Relaxed structures from a DFT study of a free-standing 0.85 nm thick (001) film of TiSi2 (Fddd); with a the shortest axis and c the longest, 4 atomic layers

They can include metastable forms, forms that only their symmetry keeps from distorting, and reference structures, such as a clean host or a free molecule. Many lattices were held, and may come from another functional.

A film (8 Si and 4 Ti atoms), relaxed in PBEsol:
12
Lattice="4.7607 0 0 -2.3597 4.1347 0 0 0 21.4" pbc="T T F"
Si 3.674 0.72 7.512
Ti 1.2 2.067 7.522
Si -1.273 3.415 7.512
Ti 2.38 0 9.589
Si -0.024 1.382 9.642
Si 2.425 2.753 9.642
Ti 0 0 11.811
Si 2.356 1.382 11.758
Si 0.045 2.753 11.758
Si 1.293 0.72 13.888
Ti -1.18 2.067 13.878
Si 1.108 3.415 13.888

A film (8 Si and 4 Ti atoms), relaxed in r2SCAN:
12
Lattice="4.7607 0 0 -2.3597 4.1347 0 0 0 21.4" pbc="T T F"
Si 3.695 0.726 7.501
Ti 1.2 2.067 7.517
Si -1.294 3.409 7.501
Ti 2.38 0 9.576
Si -0.038 1.385 9.641
Si 2.439 2.75 9.641
Ti 0 0 11.824
Si 2.342 1.385 11.759
Si 0.059 2.75 11.759
Si 1.315 0.726 13.899
Ti -1.18 2.067 13.883
Si 1.086 3.409 13.899
